Relaxed structures from a DFT study of the reaction C2H4(g) → C2H4* (addition to dangling bonds; one C atom bonds to the bare site) at a bare Si atom on otherwise H-covered 4H-SiC(11-20)

They can include metastable forms and reference structures, such as a clean host or a free molecule. Learned potentials proposed many of the starting structures, and made any amorphous part.

A slab (C40H31Si40, net moment 1 μB), relaxed in r2SCAN+rVV10 with the first 32 atoms held:
111
Lattice="10.6518 0 0 0 10.0684 0 0 0 25" pbc="T T F"
H 0.185 2.021 6
H 5.511 2.021 6
H 3.736 4.538 6
H 9.062 4.538 6
H 1.59 7.055 6
H 6.916 7.055 6
H 3.365 9.572 6
H 8.691 9.572 6
H 3.172 2.25 6.335
H 8.498 2.25 6.335
H 1.397 4.767 6.335
H 6.723 4.767 6.335
H 3.929 7.284 6.335
H 9.255 7.284 6.335
H 0.379 9.801 6.335
H 5.704 9.801 6.335
Si 2.663 0 7.217
Si 7.989 0 7.217
C 2.663 1.89 7.217
C 7.989 1.89 7.217
Si 0.888 2.517 7.217
Si 6.213 2.517 7.217
C 0.888 4.407 7.217
C 6.213 4.407 7.217
Si 4.438 5.034 7.217
Si 9.764 5.034 7.217
C 4.438 6.924 7.217
C 9.764 6.924 7.217
Si 0.888 7.551 7.217
Si 6.213 7.551 7.217
C 0.888 9.441 7.217
C 6.213 9.441 7.217
Si 5.317 0.004 8.739
Si 10.643 0.004 8.739
C 5.325 1.895 8.743
C 10.65 1.895 8.743
Si 3.555 2.521 8.738
Si 8.88 2.521 8.739
C 3.555 4.402 8.743
C 8.88 4.402 8.745
Si 1.785 5.038 8.738
Si 7.11 5.038 8.739
C 1.776 6.929 8.743
C 7.102 6.929 8.743
Si 3.546 7.556 8.739
Si 8.872 7.555 8.739
C 3.546 9.436 8.745
C 8.872 9.436 8.745
Si 2.657 0.003 10.279
Si 7.984 0.003 10.279
C 2.664 1.895 10.274
C 7.99 1.895 10.275
Si 0.89 2.52 10.277
Si 6.216 2.519 10.279
C 0.892 4.406 10.273
C 6.218 4.406 10.276
Si 4.445 5.039 10.276
Si 9.769 5.037 10.278
C 4.437 6.93 10.275
C 9.763 6.929 10.275
Si 0.885 7.554 10.278
Si 6.21 7.554 10.279
C 0.883 9.44 10.274
C 6.209 9.441 10.275
Si 5.318 0.003 11.812
Si 10.645 0.004 11.811
C 5.323 1.893 11.816
C 10.649 1.893 11.814
Si 3.554 2.523 11.809
Si 8.881 2.524 11.81
C 3.549 4.403 11.807
C 8.88 4.405 11.818
Si 1.781 5.038 11.809
Si 7.108 5.038 11.812
C 1.778 6.926 11.814
C 7.104 6.926 11.815
Si 3.545 7.558 11.809
Si 8.872 7.557 11.811
C 3.548 9.44 11.817
C 8.875 9.439 11.816
Si 2.657 0.018 13.342
Si 7.984 0.015 13.34
C 2.645 1.891 13.319
C 7.972 1.887 13.319
Si 0.893 2.526 13.335
Si 6.219 2.522 13.339
C 0.866 4.388 13.313
C 6.193 4.384 13.321
Si 4.444 5.052 13.331
Si 9.773 5.051 13.342
C 4.454 6.929 13.323
C 9.783 6.923 13.32
Si 0.883 7.561 13.336
Si 6.21 7.559 13.337
C 0.912 9.423 13.314
C 6.239 9.422 13.314
H 3.155 2.272 14.213
H 8.479 2.258 14.217
H 1.392 4.734 14.215
H 6.709 4.732 14.225
H 3.949 7.318 14.216
H 9.275 7.294 14.218
H 0.397 9.769 14.219
H 5.725 9.768 14.221
H 5.532 2.049 14.578
H 0.203 2.057 14.574
H 9.085 4.586 14.582
H 1.572 7.093 14.576
H 6.898 7.089 14.576
H 3.344 9.622 14.582
H 8.67 9.619 14.581
